Relaxed crystal structures

Tb2ScNi2 (R-3), relaxed in r2SCAN:
{"group": "R-3", "cell": {"a": 8.321, "c": 15.641}, "sites": [["Sc", "3a", 0, 0, 0], ["Sc", "6c", 0, 0, 0.1989], ["Tb", "18f", 0.3133, 0.4053, 0.0729], ["Ni", "18f", 0.3102, 0.0679, 0.1028]]}

Er2MgNi2 (R-3), relaxed in r2SCAN:
{"group": "R-3", "cell": {"a": 8.211, "c": 15.078}, "sites": [["Mg", "3a", 0, 0, 0], ["Mg", "6c", 0, 0, 0.1991], ["Er", "18f", 0.3194, 0.4024, 0.0727], ["Ni", "18f", 0.3171, 0.0604, 0.1029]]}

Er2ZrNi2 (P-1), relaxed in r2SCAN:
{"group": "P-1", "cell": {"a": 6.878, "b": 6.82, "c": 7.453, "alpha": 69.99, "beta": 72.68, "gamma": 70.41}, "sites": [["Zr", "1a", 0, 0, 0], ["Zr", "2i", 0.1865, 0.2009, 0.2089], ["Er", "2i", 0.3933, 0.1582, 0.663], ["Er", "2i", 0.6559, 0.3969, 0.1747], ["Er", "2i", 0.1613, 0.6689, 0.3926], ["Ni", "2i", 0.4091, 0.8612, 0.0337], ["Ni", "2i", 0.0358, 0.4019, 0.8709], ["Ni", "2i", 0.8506, 0.0347, 0.4167]]}

Tm2ZrNi2 (P-1), relaxed in r2SCAN:
{"group": "P-1", "cell": {"a": 6.85, "b": 6.807, "c": 7.411, "alpha": 70.12, "beta": 72.67, "gamma": 70.52}, "sites": [["Zr", "1a", 0, 0, 0], ["Zr", "2i", 0.1879, 0.2013, 0.209], ["Tm", "2i", 0.3935, 0.1593, 0.6622], ["Tm", "2i", 0.6559, 0.3965, 0.175], ["Tm", "2i", 0.1614, 0.669, 0.393], ["Ni", "2i", 0.4095, 0.8601, 0.034], ["Ni", "2i", 0.0362, 0.4023, 0.8696], ["Ni", "2i", 0.8497, 0.0352, 0.4166]]}

Tm2ZrNi2 (P-1), relaxed in BEEF-vdW:
{"group": "P-1", "cell": {"a": 6.923, "b": 6.927, "c": 7.361, "alpha": 70.51, "beta": 72.39, "gamma": 71.16}, "sites": [["Zr", "1a", 0, 0, 0], ["Zr", "2i", 0.1923, 0.1998, 0.2053], ["Tm", "2i", 0.394, 0.1626, 0.6599], ["Tm", "2i", 0.6556, 0.3948, 0.1747], ["Tm", "2i", 0.1635, 0.6651, 0.3946], ["Ni", "2i", 0.4087, 0.8565, 0.0343], ["Ni", "2i", 0.0347, 0.4041, 0.8651], ["Ni", "2i", 0.8498, 0.0357, 0.4156]]}

Tm2ZrNi2 (C2/m), relaxed in r2SCAN:
{"group": "C2/m", "cell": {"a": 13.023, "b": 3.417, "c": 9.405, "beta": 104.93}, "sites": [["Zr", "4i", 0.1319, 0, 0.9974], ["Tm", "4i", 0.4034, 0, 0.3234], ["Tm", "4i", 0.1474, 0, 0.36], ["Ni", "4i", 0.5319, 0, 0.138], ["Ni", "4i", 0.742, 0, 0.2001]]}

Tm2ZrNi2 (Pnnm), relaxed in r2SCAN:
{"group": "Pnnm", "cell": {"a": 12.736, "b": 9.406, "c": 3.389}, "sites": [["Tm", "4g", 0.1533, 0.1898, 0], ["Tm", "4g", 0.4008, 0.3598, 0], ["Zr", "4g", 0.1269, 0.5439, 0], ["Ni", "4g", 0.2603, 0.8909, 0], ["Ni", "4g", 0.4685, 0.8693, 0]]}
